Relaxed structures from a DFT study of the gas-phase reaction Hf(CH3O)3Cp + Si(O)(OSiH3)2 → Hf(OSi(OSiH3)2(cyclo[CHCHCHCHCH]))(CH3O)3; second reactant: a molecular model of a silanone, surface modeled: silica

They can include metastable forms and fragments. Learned potentials proposed many of the starting structures.

A free molecule (8 C, 20 H, 1 Hf, 6 O and 3 Si atoms, singlet), relaxed in ωB97X-D3(BJ):
38
pbc="F F F"
Hf 0.43 1.07 -0.71
C -0.193 4.32 -0.639
H -0.849 4.572 -1.491
H 0.737 4.909 -0.733
H -0.703 4.628 0.291
O 0.087 2.955 -0.615
C 3.706 0.613 -0.966
H 4.164 0.536 0.036
H 4.22 1.421 -1.517
H 3.892 -0.337 -1.501
O 2.342 0.869 -0.869
C -1.079 -0.08 -3.43
H -2.12 0.266 -3.553
H -0.496 0.261 -4.303
H -1.085 -1.186 -3.434
O -0.534 0.406 -2.245
O -0.312 0.364 1
Si -1.1 -0.931 1.532
O -1.161 -0.939 3.16
Si -0.428 0.01 4.285
H 1.047 -0.016 4.103
H -0.766 -0.536 5.622
H -0.908 1.412 4.188
O -2.63 -0.953 0.963
Si -3.459 -0.175 -0.217
H -2.883 1.172 -0.467
H -4.872 -0.035 0.21
H -3.408 -0.965 -1.474
C -0.248 -2.506 0.94
H -0.878 -3.347 1.271
C -0.088 -2.327 -0.531
H -0.912 -2.346 -1.246
C 1.223 -2.073 -0.803
H 1.642 -1.855 -1.788
C 1.991 -2.158 0.438
H 3.067 -1.992 0.519
C 1.147 -2.455 1.461
H 1.413 -2.572 2.513

The reactants' complex (8 C, 20 H, 1 Hf, 6 O and 3 Si atoms, singlet), relaxed in ωB97X-D3(BJ):
38
pbc="F F F"
Hf 1.218 0.406 0.262
C 1.91 -0.779 3.188
H 2.823 -0.175 3.33
H 2.202 -1.842 3.112
H 1.268 -0.661 4.077
O 1.218 -0.38 2.038
C 3.674 2.616 0.483
H 4.551 2.211 -0.051
H 3.36 3.545 -0.029
H 3.984 2.882 1.509
O 2.635 1.688 0.503
C 1.76 -1.894 -1.889
H 0.704 -1.963 -2.202
H 2.051 -2.823 -1.369
H 2.396 -1.786 -2.784
O 1.952 -0.785 -1.036
C 0.299 2.375 -1.186
H 1.278 2.751 -1.489
C -0.58 1.68 -1.978
H -0.422 1.351 -3.006
C -1.789 1.379 -1.197
H -2.762 1.519 -1.692
C -1.575 2.015 0.108
H -2.294 1.997 0.929
C -0.318 2.572 0.135
H 0.13 3.124 0.964
O -1.67 -1.321 -2.333
Si -1.885 -0.56 -1.023
O -3.26 -0.783 -0.144
Si -4.545 -1.721 -0.586
H -5.552 -1.601 0.501
H -4.153 -3.144 -0.73
H -5.141 -1.228 -1.853
O -0.672 -0.775 0.176
Si -0.678 -2.165 1.136
H -1.075 -1.838 2.521
H -1.685 -3.066 0.53
H 0.644 -2.822 1.071
